Relaxed structures from a DFT study of an O vacancy holding one H in amorphous In-Zn oxide (In:Zn = 5:1)

They can include metastable forms and reference structures, such as a clean host or a free molecule. Learned potentials proposed many of the starting structures, and made any amorphous part.

A periodic cell (HIn60O101Zn12, charge +1), relaxed in HSE06:
174
Lattice="13.2563 0 0 0 13.2563 0 0 0 13.2563" pbc="T T T"
O 2.405 1.953 0.002
O 5.752 5.056 0.014
In 7.953 5.504 0.042
O 7.522 12.072 0.019
O 3.054 12.401 0.041
In 11.891 6.115 0.248
In 1.45 8.333 0.228
O 9.953 1.491 0.282
O 10.706 11.908 0.738
O 3.059 9.733 0.779
In 1.161 3.414 0.88
O 7.335 7.383 0.932
O 11.306 8.219 0.938
O 0.124 9.967 0.896
In 11.829 0.62 0.983
In 4.066 0.902 0.976
O 9.826 5.965 0.981
Zn 9.279 8.09 1.02
O 7.842 3.663 1.239
In 4.036 5.11 1.206
O 2.756 6.846 1.188
O 0.558 13.04 1.189
In 1.699 11.272 1.346
In 6.431 11.135 1.553
O 13.026 2.263 1.925
O 4.95 3.176 1.982
O 12.905 5.234 2.043
In 3.967 8.384 2.011
In 9.294 2.334 2.1
O 5.285 12.872 2.266
O 2.396 4.224 2.352
Zn 1.357 6.059 2.54
O 0.859 7.981 2.545
O 4.948 6.52 2.629
O 2.894 1.182 2.691
In 12.294 8.771 2.72
O 5.704 9.491 2.679
O 10.603 0.722 2.816
O 7.929 11.822 2.905
In 10.034 11.859 2.891
O 8.818 7.994 3.003
In 0.845 0.79 3.078
In 6.681 3.807 3.066
In 9.671 5.844 3.063
In 6.833 7.436 3.056
O 10.302 3.838 3.185
O 10.791 9.987 3.332
O 2.455 11.31 3.28
O 7.66 1.972 3.375
In 12.335 3.722 3.351
In 3.659 2.956 3.619
O 7.688 5.534 3.578
O 12.794 12.506 3.714
In 6.846 0.145 3.758
In 3.76 12.839 3.928
O 11.14 7.13 4.094
O 3.418 8.515 4.053
Zn 1.538 8.176 4.385
O 5.135 4.303 4.514
O 1.993 6.162 4.521
O 12.996 2.039 4.564
In 4.112 6.5 4.556
In 9.765 8.713 4.641
In 11.485 0.523 4.846
O 4.819 1.221 4.845
In 5.026 9.693 4.796
In 0.933 11.416 4.758
O 1.943 0.09 4.927
O 0.168 9.437 4.928
O 5.353 11.771 4.935
O 6.056 7.878 5.024
O 10.191 12.203 4.983
O 12.59 4.714 5.258
O 2.518 3.022 5.399
O 7.719 0.128 5.702
In 1.355 4.7 5.918
In 11.537 6.373 6.045
In 1.067 1.418 6.22
O 7.915 3.836 6.168
O 9.019 9.666 6.245
O 10.507 1.865 6.323
In 6.056 4.828 6.332
O 9.535 6.978 6.378
O 4.438 6.159 6.511
In 8.934 11.692 6.473
In 4.072 2.091 6.613
Zn 11.8 3.349 6.596
O 12.718 0.059 6.686
In 8.259 1.899 6.744
O 4.289 9.44 6.741
O 1.47 11.085 6.74
In 5.886 12.808 6.725
O 12.791 7.58 7.063
In 0.109 9.53 7.099
O 0.341 3.035 7.304
O 6.1 1.539 7.42
In 5.428 7.781 7.383
In 8.91 5.159 7.463
O 4.677 3.795 7.605
O 10.987 4.83 7.578
O 1.796 5.615 7.634
O 7.031 6.159 7.742
O 2.58 1.238 7.815
In 8.647 8.262 7.798
O 7.346 11.902 7.914
In 11.124 0.697 8.025
In 3.064 10.442 8.052
O 4.558 12.063 8.114
O 10.127 12.049 8.207
Zn 0.471 12.39 8.161
O 6.821 8.979 8.306
O 9.122 1.3 8.627
O 12.617 10.75 8.645
In 3.541 5.273 8.744
In 0.69 6.94 8.731
O 1.492 8.939 8.737
O 7.769 3.67 8.975
In 5.851 2.893 9.081
O 4.505 7.058 9.078
In 1.041 2.513 9.239
In 6.048 10.699 9.241
O 12.74 0.807 9.3
O 1.956 11.772 9.325
O 9.255 6.124 9.361
O 9.771 8.91 9.388
In 8.522 12.735 9.55
In 3.472 13.244 9.544
H 12.384 6.705 9.588
In 10.819 10.622 9.7
In 11.22 5.139 9.811
O 2.625 3.737 9.901
O 4.241 9.911 9.88
In 7.247 5.552 10.032
O 4.828 1.56 10.174
O 13.152 4.097 10.157
O 5.314 4.663 10.186
O 2.108 6.495 10.213
In 0.688 10.332 10.439
O 7.669 11.081 10.448
O 10.66 3.234 10.482
In 3.402 8.109 10.458
In 8.766 2.643 10.551
O 2.083 1.179 10.67
O 10.296 12.41 10.938
O 4.815 12.237 10.992
Zn 12.133 13.176 10.954
In 9.596 7.723 11.079
O 7.902 0.813 11.16
O 11.983 9.671 11.161
Zn 5.989 0.39 11.521
In 3.489 2.656 11.495
In 1.202 5.205 11.505
O 7.636 6.964 11.536
Zn 12.164 2.955 11.621
O 10.879 6.214 11.628
O 2.164 9.437 11.64
O 7.753 4.046 11.723
Zn 4.641 5.596 11.74
O 0.208 11.954 11.663
O 4.5 7.461 12.099
Zn 7.72 10.401 12.214
In 3.971 10.704 12.168
O 12.595 1.234 12.346
In 1.331 0.269 12.436
O 3.018 4.529 12.545
O 0.39 6.848 12.614
O 9.321 9.277 12.595
Zn 6.222 7.973 12.71
In 9.211 13.016 12.714
O 5.244 1.748 12.762
O 13.08 4.201 12.809
O 5.868 9.966 12.983
In 11.499 10.088 13.11
Zn 6.44 3.188 13.162

A periodic cell (HIn60O101Zn12, charge +1), relaxed in r2SCAN:
174
Lattice="13.2563 0 0 0 13.2563 0 0 0 13.2563" pbc="T T T"
In 8.159 5.496 0.043
O 3.137 12.394 0.059
O 10.129 1.672 0.217
In 11.895 6.159 0.305
In 1.475 8.279 0.275
In 1.141 3.566 0.701
O 10.666 11.991 0.661
O 3.101 9.682 0.8
O 7.492 7.338 0.948
O 11.347 8.217 0.933
O 0.156 9.961 0.878
In 11.905 0.526 1.047
In 4.138 1.011 1.006
In 4.048 5.066 1.148
O 7.87 3.64 1.21
O 9.939 5.875 1.2
O 2.826 6.815 1.155
Zn 9.377 8.1 1.169
O 0.644 13.012 1.206
In 1.743 11.238 1.363
In 6.442 11.172 1.527
O 13.083 2.287 1.84
O 13.097 5.152 1.881
In 4.13 8.278 1.938
O 4.992 3.107 2.003
In 9.356 2.421 2.138
O 2.427 4.19 2.344
O 5.295 12.879 2.262
O 0.939 7.913 2.459
Zn 1.498 6.021 2.563
O 5.05 6.396 2.62
O 5.823 9.448 2.63
O 2.951 1.175 2.729
In 12.385 8.74 2.741
O 10.582 0.727 2.788
O 7.929 11.908 2.802
In 10 11.878 2.822
In 0.901 0.839 3.055
In 6.696 3.847 3.073
In 6.952 7.386 3.086
O 8.939 7.996 3.14
O 10.843 10.042 3.082
In 12.427 3.749 3.295
O 10.383 3.838 3.3
In 9.789 5.899 3.31
O 2.499 11.232 3.285
O 7.725 2.03 3.458
In 3.661 2.997 3.621
O 7.772 5.493 3.649
O 12.805 12.517 3.631
In 6.834 0.202 3.729
O 3.524 8.464 3.948
In 3.783 12.777 3.922
O 11.349 7.229 4.064
Zn 1.678 8.19 4.305
O 12.984 2.023 4.548
O 2.094 6.152 4.526
O 5.148 4.285 4.626
In 4.235 6.503 4.648
In 9.994 8.981 4.677
In 0.916 11.367 4.687
In 11.474 0.426 4.819
O 0.234 9.347 4.796
In 5.154 9.604 4.767
O 1.947 0.031 4.907
O 4.883 1.116 4.892
O 5.38 11.687 4.894
O 10.208 12.038 4.948
O 6.072 7.728 4.98
O 12.586 4.736 5.221
O 2.524 2.966 5.401
O 7.719 0.062 5.658
In 1.339 4.676 5.865
O 8.475 9.642 5.943
In 11.853 6.874 6.112
In 1.079 1.378 6.181
O 10.462 1.771 6.199
O 7.926 3.833 6.212
Zn 11.816 3.239 6.292
O 9.72 6.755 6.36
In 8.859 11.604 6.433
In 6.095 4.874 6.459
O 11.178 8.99 6.483
In 8.248 1.86 6.616
In 4.115 2.107 6.597
O 4.184 9.248 6.583
O 12.698 0.043 6.671
O 4.483 6.214 6.711
O 1.305 11.059 6.704
In 5.837 12.774 6.674
In 13.021 9.637 7.058
O 0.285 2.959 7.306
O 6.108 1.505 7.41
In 9.029 5.119 7.441
O 1.941 5.502 7.576
In 8.707 8.259 7.557
O 4.683 3.758 7.718
O 7.195 6.29 7.67
In 5.353 7.83 7.688
O 2.594 1.204 7.813
O 10.936 4.207 7.806
In 2.957 10.3 7.864
O 7.289 11.93 7.93
In 11.105 0.732 7.99
H 11.687 4.793 8.004
O 4.5 11.911 8.014
O 10.054 12.101 8.141
Zn 0.469 12.359 8.146
O 6.914 8.951 8.375
In 0.646 6.832 8.457
O 1.167 8.88 8.546
O 9.109 1.43 8.592
O 12.557 10.886 8.76
In 3.493 5.106 8.895
O 7.535 3.816 9.022
In 1.049 2.203 9.155
In 5.804 2.709 9.182
O 12.732 0.746 9.302
O 9.747 8.895 9.281
O 4.323 9.369 9.278
In 6.048 10.671 9.253
O 1.971 11.624 9.273
O 9.295 6.039 9.363
O 5.067 6.522 9.542
In 8.478 12.816 9.496
In 3.498 13.062 9.507
O 12.864 5.562 9.737
In 10.71 10.662 9.673
In 7.178 5.8 9.874
O 2.244 6.543 10.028
O 2.036 3.748 10.063
O 4.859 1.246 10.192
In 10.953 5.18 10.284
In 8.714 2.736 10.429
In 0.638 10.245 10.413
O 7.768 11.073 10.419
O 4.737 4.052 10.521
O 2.149 1.041 10.644
In 3.558 8.009 10.579
O 10.681 3.175 10.672
O 4.907 11.867 10.879
O 10.29 12.494 10.89
Zn 12.167 13.095 10.968
O 7.895 0.893 11.11
In 9.509 7.976 11.109
O 11.861 9.631 11.155
In 1.075 5.306 11.332
In 3.416 2.679 11.475
O 7.607 7.083 11.487
Zn 6.015 0.177 11.621
O 2.266 9.421 11.565
O 7.79 4.153 11.689
Zn 4.838 5.607 11.676
O 0.245 11.873 11.685
O 10.537 6.365 11.909
Zn 7.743 10.529 12.225
Zn 11.598 2.734 12.275
O 4.582 7.443 12.27
In 3.97 10.667 12.334
In 1.381 0.224 12.45
O 12.625 1.122 12.38
O 12.857 4.198 12.549
O 0.352 6.896 12.544
O 5.341 1.688 12.737
O 2.713 4.529 12.65
O 9.295 9.41 12.717
In 9.217 13.171 12.654
Zn 6.355 7.991 12.773
O 5.947 9.967 13.01
Zn 6.508 3.179 13.062
In 11.503 10.11 13.132
O 7.394 12.298 13.144
O 2.425 1.93 13.25
O 5.778 5.01 13.244

A periodic cell (HIn60O101Zn12, charge +1), relaxed in HSE06:
174
Lattice="13.2563 0 0 0 13.2563 0 0 0 13.2563" pbc="T T T"
O 5.746 5.006 0.011
In 8.066 5.477 0.069
O 3.127 12.392 0.066
O 10.118 1.635 0.22
In 11.899 6.18 0.283
In 1.482 8.276 0.298
In 1.159 3.573 0.704
O 10.688 11.963 0.672
O 3.087 9.679 0.802
O 0.17 9.96 0.864
In 11.906 0.521 1.044
In 4.12 0.975 0.993
O 7.45 7.331 0.95
O 11.352 8.225 0.956
O 9.909 5.911 1.124
Zn 9.357 8.082 1.127
O 7.863 3.632 1.229
In 4.06 5.08 1.22
O 2.841 6.832 1.195
O 0.639 13.014 1.198
In 1.733 11.243 1.354
In 6.456 11.177 1.54
O 13.106 2.287 1.834
O 13.083 5.148 1.87
O 5.006 3.138 2.027
In 4.117 8.314 1.977
In 9.357 2.402 2.117
O 2.432 4.18 2.341
O 5.309 12.882 2.272
O 0.91 7.912 2.465
Zn 1.482 6.019 2.56
O 5.046 6.438 2.643
O 5.807 9.48 2.64
O 2.951 1.177 2.706
O 10.6 0.719 2.776
In 12.37 8.743 2.764
O 7.934 11.91 2.826
In 10.004 11.879 2.832
In 0.908 0.833 3.044
In 6.717 3.83 3.099
In 6.958 7.386 3.087
O 8.938 8 3.115
O 10.852 10.053 3.136
O 10.398 3.851 3.212
In 9.794 5.898 3.229
In 12.433 3.734 3.282
O 2.495 11.273 3.265
O 7.737 2.013 3.432
In 3.68 2.977 3.627
O 7.795 5.492 3.609
O 12.828 12.523 3.645
In 6.843 0.204 3.74
In 3.791 12.797 3.916
O 3.525 8.497 3.977
O 11.312 7.211 4.08
Zn 1.674 8.183 4.298
O 12.993 2.008 4.523
O 2.111 6.159 4.515
O 5.17 4.288 4.619
In 4.247 6.534 4.648
In 9.976 8.956 4.677
In 0.94 11.378 4.683
In 11.494 0.442 4.812
O 0.25 9.367 4.788
In 5.168 9.624 4.776
O 1.962 0.049 4.902
O 4.858 1.166 4.856
O 5.366 11.714 4.92
O 10.197 12.105 4.944
O 6.088 7.76 4.961
O 12.614 4.703 5.197
O 2.524 2.982 5.392
O 7.713 0.093 5.677
In 1.351 4.694 5.845
O 8.515 9.684 5.953
In 11.829 6.9 6.13
In 1.071 1.391 6.158
O 10.485 1.774 6.223
Zn 11.824 3.262 6.332
O 7.914 3.82 6.259
O 9.693 6.82 6.433
In 8.885 11.641 6.429
In 6.055 4.833 6.47
O 11.206 9.008 6.464
In 4.088 2.083 6.592
O 4.247 9.263 6.605
O 12.716 0.043 6.666
In 8.264 1.862 6.664
O 4.484 6.22 6.677
O 1.339 11.044 6.685
In 5.859 12.766 6.698
In 13.052 9.633 7.04
O 0.286 2.941 7.311
O 6.07 1.494 7.408
In 8.98 5.166 7.451
O 1.935 5.492 7.569
In 8.744 8.343 7.581
O 4.643 3.739 7.712
O 7.126 6.215 7.697
In 5.376 7.8 7.683
O 2.578 1.19 7.798
O 10.913 4.294 7.79
H 11.635 4.927 7.918
In 2.984 10.29 7.857
O 7.319 11.92 7.925
In 11.117 0.703 7.98
O 4.527 11.912 8.038
Zn 0.495 12.345 8.117
O 10.076 12.081 8.152
In 0.647 6.821 8.447
O 6.928 8.932 8.369
O 1.184 8.858 8.505
O 9.118 1.398 8.605
O 12.593 10.869 8.747
In 3.473 5.101 8.896
In 1.055 2.184 9.139
O 7.504 3.769 9.074
In 5.767 2.7 9.17
In 6.049 10.659 9.236
O 1.997 11.613 9.245
O 12.72 0.757 9.297
O 9.753 8.918 9.322
O 4.337 9.376 9.284
O 9.241 6.026 9.396
O 5.031 6.523 9.5
In 8.505 12.784 9.508
In 3.507 13.044 9.528
O 12.859 5.592 9.744
In 10.772 10.646 9.687
In 7.107 5.754 9.897
O 2.239 6.536 10.027
O 2.009 3.736 10.063
O 4.841 1.254 10.201
In 10.946 5.184 10.238
In 0.682 10.267 10.412
O 7.709 11.091 10.427
In 8.688 2.723 10.474
O 4.71 4.053 10.505
In 3.562 8.001 10.55
O 2.15 1.036 10.633
O 10.639 3.209 10.697
O 4.885 11.874 10.898
O 10.3 12.454 10.899
Zn 12.182 13.088 10.961
O 7.915 0.857 11.119
In 9.453 7.914 11.091
O 11.941 9.684 11.168
In 1.066 5.311 11.323
In 3.393 2.677 11.45
O 7.572 7.04 11.489
O 2.298 9.429 11.546
Zn 6.012 0.178 11.603
O 0.307 11.908 11.649
O 7.755 4.127 11.723
Zn 4.654 5.544 11.762
O 10.636 6.413 11.842
Zn 11.628 2.738 12.244
O 4.546 7.423 12.241
Zn 7.735 10.501 12.222
In 3.968 10.663 12.342
O 12.614 1.111 12.384
In 1.382 0.244 12.452
O 12.908 4.181 12.545
O 2.764 4.558 12.631
O 0.387 6.882 12.576
O 9.298 9.364 12.679
In 9.238 13.135 12.661
O 5.346 1.648 12.765
Zn 6.307 7.965 12.764
O 5.929 9.962 13.023
Zn 6.471 3.165 13.105
In 11.512 10.082 13.134
O 2.429 1.947 13.227
O 7.456 12.243 13.183
